Crystal record: Nb8Ni3Au (C2/m)

This crystal was modelled from Nb2Pt (Fmmm; itself a constructed crystal) by replacing 75% of the Pt by Ni in an ordered pattern, then replacing Pt by Au.

How was it computed?
The geometry is from r2SCAN (our DFT code, 500 eV cutoff) under symmetry constraints. Values from the hybrid HSE06 (our DFT code) and PBEsol (our DFT code) follow a separate relaxation.

Computing times, on virtual CPUs of a shared AMD EPYC server
Method | k-points | One run
r2SCAN (our DFT code) | 6×6×5 | 1.9 min on 1 CPU
PBEsol (our DFT code) | 6×6×5 | 65 s on 1 CPU
MS-PBEl (VASP) | 6×6×5 | not given
r2SCAN (our DFT code, second run) | 6×6×5 | 2.2 min on 2 CPUs
HSE06 (our DFT code) | 6×6×5 | 1.7 min on 8 CPUs
HISS+SOC (our DFT code) | 6×6×5 | 6.8 min on 16 CPUs
One run is the wall time to compute the 12-atom cell from scratch, at fixed geometry with those k-points, plus any analysis of its bands, orbitals and charges, which differs between methods.

The properties listed below are for a state with no moment on Ni. HSE06 tends to make a metal's bands too wide and its moments too large, so a GGA is often nearer to measurement. The density of states is a broadened average over interpolated bands, and can be 20% or more from the value at the Fermi level itself.

Where are the atoms?
{"space_group": "C2/m (No. 12)", "abc_angstrom": [8.45, 7.098, 6.724], "angles": [90, 108.27, 90], "sites": [["Nb", "8j", 0.08, 0.2395, 0.3194], ["Nb", "4i", 0.1721, 0, 0.6877], ["Nb", "4i", 0.3298, 0, 0.3167], ["Ni", "2a", 0, 0, 0], ["Ni", "4e", 0.25, 0.25, 0], ["Au", "2b", 0, 0.5, 0]]}

What does the calculation predict?
Property | Method and value
Formation energy (eV/atom) | r2SCAN gives −0.099, HSE06 gives −0.082, PBEsol gives −0.116
Volume per atom (Å³) | r2SCAN gives 15.96, HSE06 gives 15.80, PBEsol gives 15.60
Bulk modulus (GPa) | r2SCAN gives 190, PBEsol gives 197
Density of states within 0.4 eV of E_F (states/eV per atom) | r2SCAN gives 0.76, HSE06 gives 0.58, PBEsol gives 0.78
Shear modulus (GPa) | r2SCAN gives 70, PBEsol gives 72

It has no band gap in r2SCAN, and the states at the Fermi level are mainly Nb d. It has none in HSE06 or HISS+SOC either. The machine-learned potential MACE-MPA-0 disagrees on the shear modulus, giving 48 GPa.

What is known of its stability?
At 0 K, PBEsol finds no imaginary vibration at the zone centre.